Relaxed point defects in Ba4SiAl5AsO12 (I-4)

Each is one defect in a periodic cell, named by the atoms that it adds and removes. Nearby atoms may have rearranged, and its site needn't be the most stable one. Unless it was free, the lattice is the bulk crystal's, which may come from another functional.

N in place of one O atom (Al15As3Ba12NO35Si3, charge -1), relaxed in r2SCAN:
69
Lattice="-9.5144 0 0 0 9.5144 0 -4.7572 4.7572 -14.209" pbc="T T T"
Al -11.904 9.513 -14.203
Al -7.101 9.501 -14.185
O -10.944 10.994 -14.102
O -8.021 8.023 -14.04
O -9.728 6.21 -12.784
O -9.284 12.822 -12.779
N -12.87 9.32 -12.708
O -6.176 9.684 -12.687
Ba -12.41 6.641 -12.404
Ba -6.624 12.442 -12.365
Al -9.526 4.755 -11.852
Si -4.743 9.502 -11.847
Ba -11.385 11.327 -11.361
Ba -7.726 7.674 -11.287
O -10.971 4.543 -10.92
O -8.078 4.983 -10.914
O -5.033 8.173 -10.883
O -4.68 10.867 -10.895
O -6.264 3.296 -9.62
O -3.299 6.226 -9.647
Al -11.902 4.746 -9.488
Al -7.168 4.771 -9.465
Al -4.773 7.15 -9.47
Al -4.795 11.883 -9.463
As -9.532 9.525 -9.411
O -3.33 3.297 -9.279
O -6.234 6.221 -9.251
O -8.181 4.594 -8
O -10.882 4.915 -8.009
O -4.562 8.049 -8.002
O -4.975 10.978 -7.996
Ba -11.417 7.703 -7.647
Ba -7.644 11.31 -7.646
Si -9.531 4.758 -7.105
Al -4.761 9.513 -7.097
Ba -2.953 2.867 -6.589
Ba -6.55 6.63 -6.558
O -9.684 3.406 -6.199
O -9.361 6.108 -6.202
O -6.207 9.298 -6.166
O -3.302 9.721 -6.183
O -10.977 8.055 -4.923
O -8.042 10.971 -4.921
As -4.711 4.776 -4.766
Al -9.503 2.386 -4.74
Al -9.519 7.126 -4.738
Al -7.127 9.503 -4.721
Al -2.377 9.524 -4.74
O -10.973 10.989 -4.558
O -8.045 8.033 -4.548
O -9.3 3.3 -3.294
O -9.727 6.2 -3.299
O -3.392 9.34 -3.289
O -6.096 9.682 -3.271
Ba -6.61 2.991 -2.915
Ba -2.854 6.547 -2.893
Al -9.483 4.755 -2.364
Si -4.737 9.513 -2.379
Ba -1.768 1.88 -1.809
Ba -7.695 7.623 -1.798
O -4.551 1.346 -1.484
O -7.989 4.97 -1.523
O -4.889 8.162 -1.483
O -1.411 4.549 -1.423
O -6.174 3.308 -0.284
O -3.259 6.215 -0.2
Al -4.746 2.369 -0.024
Al -4.723 7.142 -0.016
As -0.014 9.491 -0.017
